Relaxed crystal structures

K2Fe4O7 (P-31m), relaxed in PBE:
{"group": "P-31m", "cell": {"a": 5.211, "c": 6.903}, "sites": [["K", "2c", "1/3", "2/3", 0], ["Fe", "2d", "1/3", "2/3", 0.5], ["Fe", "2e", 0, 0, 0.268], ["O", "1a", 0, 0, 0], ["O", "6k", 0.347, 0, 0.3357]]}
